Relaxed structures: Pmc21 AlInN2(010) [wurtzite (10-10)] on P63/mmc BaNiO3(10-10)

3 cells of AlInN2(010) on 2 of BaNiO3(10-10), with [001] along [1-210]; the film is strained by +4.6% and −3.4% in the plane and +0.0% along its normal. The learned potential PET-MAD placed the film on the substrate, for up to three pairs of terminations. DFT then relaxed up to 6 Å on each side of the interface, with the rest of the substrate held and the rest of the film rigid, and the same atoms of each slab alone.

The interface (24 Al, 20 Ba, 24 In, 48 N, 20 Ni and 60 O atoms), relaxed in r2SCAN+rVV10:
196
Lattice="0 5.6156 0 -9.5271 0 0 0 0 60.48" pbc="T T F"
O -5.953 0.001 7.515
O -1.189 0.001 7.515
Ba -5.957 2.812 7.524
Ba -1.194 2.812 7.524
O -8.333 1.274 8.245
O -3.569 1.274 8.245
O -8.333 4.341 8.246
O -3.57 4.341 8.246
Ni -9.518 0.002 8.926
Ni -7.149 0.001 8.927
Ni -4.755 0.002 8.926
Ni -2.386 0.001 8.927
O -5.951 1.259 9.658
O -1.187 1.259 9.658
O -5.951 4.358 9.657
O -1.188 4.358 9.657
O -8.332 0.002 10.395
O -3.568 0.002 10.395
Ba -8.339 2.808 10.635
Ba -3.576 2.808 10.635
Ba -5.954 0 12.231
Ba -1.191 0 12.231
O -5.954 2.808 12.41
O -1.191 2.808 12.41
O -8.336 1.559 13.131
O -3.573 1.559 13.131
O -8.336 4.057 13.131
O -3.573 4.057 13.131
Ni -7.145 2.808 13.852
Ni -4.763 2.808 13.852
Ni -2.382 2.808 13.852
Ni 0 2.808 13.852
O -5.954 1.559 14.573
O -1.191 1.559 14.573
O -5.954 4.057 14.573
O -1.191 4.057 14.573
O -8.336 2.808 15.294
O -3.573 2.808 15.294
Ba -8.336 0 15.473
Ba -3.573 0 15.473
Ba -5.954 2.808 17.094
Ba -1.191 2.808 17.094
O -5.954 0 17.273
O -1.191 0 17.273
O -8.336 1.249 17.994
O -3.573 1.249 17.994
O -8.336 4.367 17.994
O -3.573 4.367 17.994
Ni -7.145 0 18.715
Ni -4.763 0 18.715
Ni -2.382 0 18.715
Ni 0 0 18.715
O -5.954 1.249 19.436
O -1.191 1.249 19.436
O -5.954 4.367 19.436
O -1.191 4.367 19.436
O -8.336 0 20.157
O -3.573 0 20.157
Ba -8.336 2.808 20.337
Ba -3.573 2.808 20.337
Ba -5.954 0 21.957
Ba -1.191 0 21.957
O -5.954 2.808 22.137
O -1.191 2.808 22.137
O -8.336 1.559 22.858
O -3.573 1.559 22.858
O -8.336 4.057 22.858
O -3.573 4.057 22.858
Ni -7.145 2.808 23.579
Ni -4.763 2.808 23.579
Ni -2.382 2.808 23.579
Ni 0 2.808 23.579
O -5.954 1.559 24.3
O -1.191 1.559 24.3
O -5.954 4.057 24.3
O -1.191 4.057 24.3
O -8.336 2.808 25.021
O -3.573 2.808 25.021
Ba -8.367 5.614 25.206
Ba -3.533 5.614 25.207
Ba -5.946 2.808 26.768
Ba -1.18 2.806 26.862
O -5.925 5.615 27.032
O -1.163 5.608 27.027
O -8.306 1.226 27.7
O -3.544 1.227 27.703
O -8.302 4.378 27.719
O -3.549 4.379 27.721
Ni -7.116 0.002 28.456
Ni -4.735 0.002 28.457
Ni -9.51 5.615 28.468
Ni -2.341 5.615 28.47
O -5.927 1.233 29.17
O -1.161 1.236 29.163
O -5.926 4.396 29.168
O -1.162 4.39 29.178
O -8.336 0.012 29.932
O -3.515 0.013 29.933
Ba -8.079 2.794 29.863
Ba -3.783 2.794 29.864
N -5.925 3.236 32.101
In -5.925 5.346 32.123
In -9.097 5.392 32.061
In -2.754 5.392 32.061
N -9.081 3.282 32.208
N -2.77 3.281 32.207
Al -7.493 2.717 33.039
Al -4.358 2.717 33.04
Al -1.162 2.718 32.96
N -7.504 0.768 33.116
N -4.346 0.767 33.116
N -1.162 0.761 33.082
N -7.497 3.593 34.722
N -4.353 3.593 34.722
N -1.162 3.583 34.694
Al -7.514 5.505 34.842
Al -4.337 5.505 34.842
Al -1.161 5.496 34.818
N -9.105 0.479 35.707
N -5.925 0.479 35.718
N -2.746 0.478 35.706
In -9.107 2.692 35.789
In -5.925 2.68 35.815
In -2.743 2.692 35.789
In -9.101 5.5 37.801
In -5.925 5.5 37.801
In -2.749 5.5 37.801
N -9.101 3.28 37.865
N -5.925 3.28 37.865
N -2.749 3.28 37.865
Al -7.513 2.71 38.754
Al -4.337 2.71 38.754
Al -1.161 2.71 38.754
N -7.513 0.79 38.919
N -4.337 0.79 38.919
N -1.161 0.79 38.919
N -7.512 3.599 40.427
N -4.337 3.599 40.427
N -1.161 3.599 40.427
Al -7.513 5.519 40.594
Al -4.337 5.519 40.594
Al -1.161 5.519 40.594
N -9.101 0.474 41.482
N -5.925 0.474 41.482
N -2.749 0.474 41.482
In -9.1 2.693 41.545
In -5.925 2.693 41.545
In -2.749 2.693 41.545
N -9.101 3.28 43.627
N -5.925 3.28 43.627
N -2.749 3.28 43.627
In -9.101 5.5 43.562
In -5.925 5.5 43.562
In -2.749 5.5 43.562
Al -7.513 2.71 44.515
Al -4.337 2.71 44.515
Al -1.161 2.71 44.515
N -7.513 0.79 44.68
N -4.337 0.79 44.68
N -1.161 0.79 44.68
N -7.512 3.599 46.189
N -4.337 3.599 46.189
N -1.161 3.599 46.189
Al -7.513 5.519 46.355
Al -4.337 5.519 46.355
Al -1.161 5.519 46.355
N -9.101 0.474 47.243
N -5.925 0.474 47.243
N -2.749 0.474 47.243
In -9.1 2.693 47.306
In -5.925 2.693 47.306
In -2.749 2.693 47.306
In -9.102 5.517 49.33
In -5.926 5.517 49.33
In -2.75 5.517 49.33
N -9.102 3.295 49.376
N -5.926 3.295 49.376
N -2.75 3.295 49.376
Al -7.513 2.695 50.213
Al -4.338 2.695 50.213
Al -1.162 2.695 50.213
N -7.514 0.785 50.45
N -4.338 0.785 50.45
N -1.162 0.785 50.45
N -7.515 3.553 51.954
N -4.339 3.553 51.954
N -1.163 3.553 51.954
Al -7.513 5.476 52.203
Al -4.337 5.476 52.203
Al -1.161 5.476 52.203
In -9.103 2.429 52.787
In -5.927 2.429 52.787
In -2.752 2.429 52.787
N -9.102 0.402 52.999
N -5.926 0.402 52.999
N -2.75 0.402 52.999

The strained slab of Pmc21 AlInN2(010) [wurtzite (10-10)] alone (24 Al, 24 In and 48 N atoms), relaxed in r2SCAN+rVV10:
96
Lattice="0 5.6156 0 -9.5271 0 0 0 0 34.56" pbc="T T F"
N -9.098 3.21 6.834
N -5.922 3.21 6.834
N -2.747 3.21 6.834
In -9.098 5.248 7.019
In -5.923 5.248 7.019
In -2.747 5.248 7.019
Al -7.51 2.669 7.624
Al -4.334 2.668 7.624
Al -1.159 2.668 7.624
N -7.511 0.742 7.877
N -4.335 0.742 7.877
N -1.159 0.742 7.877
N -7.51 3.579 9.389
N -4.335 3.579 9.389
N -1.159 3.579 9.389
Al -7.51 5.487 9.608
Al -4.335 5.487 9.608
Al -1.159 5.487 9.608
N -9.098 0.471 10.454
N -5.922 0.472 10.454
N -2.747 0.472 10.454
In -9.098 2.692 10.497
In -5.922 2.692 10.497
In -2.747 2.692 10.497
In -9.097 5.486 12.527
In -5.922 5.486 12.527
In -2.746 5.486 12.527
N -9.098 3.266 12.591
N -5.922 3.266 12.591
N -2.746 3.266 12.591
Al -7.509 2.696 13.48
Al -4.334 2.696 13.48
Al -1.158 2.696 13.48
N -7.509 0.777 13.645
N -4.334 0.777 13.645
N -1.158 0.777 13.645
N -7.509 3.586 15.153
N -4.333 3.586 15.153
N -1.158 3.586 15.153
Al -7.509 5.505 15.319
Al -4.334 5.505 15.319
Al -1.158 5.505 15.319
N -9.098 0.46 16.208
N -5.922 0.46 16.208
N -2.746 0.46 16.208
In -9.097 2.68 16.271
In -5.921 2.68 16.271
In -2.746 2.68 16.271
In -9.097 5.486 18.288
In -5.922 5.486 18.288
In -2.746 5.486 18.288
N -9.098 3.266 18.353
N -5.922 3.266 18.353
N -2.746 3.266 18.353
Al -7.509 2.696 19.241
Al -4.334 2.696 19.241
Al -1.158 2.696 19.241
N -7.509 0.777 19.406
N -4.334 0.777 19.406
N -1.158 0.777 19.406
N -7.509 3.586 20.915
N -4.333 3.586 20.915
N -1.158 3.586 20.915
Al -7.509 5.505 21.081
Al -4.334 5.505 21.081
Al -1.158 5.505 21.081
N -9.098 0.46 21.969
N -5.922 0.46 21.969
N -2.746 0.46 21.969
In -9.097 2.68 22.032
In -5.921 2.68 22.032
In -2.746 2.68 22.032
N -9.099 3.282 24.102
N -5.923 3.282 24.102
N -2.747 3.282 24.102
In -9.098 5.503 24.056
In -5.923 5.503 24.056
In -2.747 5.503 24.056
Al -7.51 2.681 24.939
Al -4.334 2.681 24.939
Al -1.159 2.681 24.939
N -7.511 0.772 25.176
N -4.335 0.772 25.176
N -1.159 0.772 25.176
N -7.512 3.54 26.68
N -4.336 3.54 26.68
N -1.16 3.54 26.68
Al -7.509 5.463 26.929
Al -4.334 5.463 26.929
Al -1.158 5.463 26.929
In -9.1 2.416 27.513
In -5.924 2.416 27.513
In -2.748 2.416 27.513
N -9.098 0.389 27.725
N -5.923 0.389 27.725
N -2.747 0.389 27.725
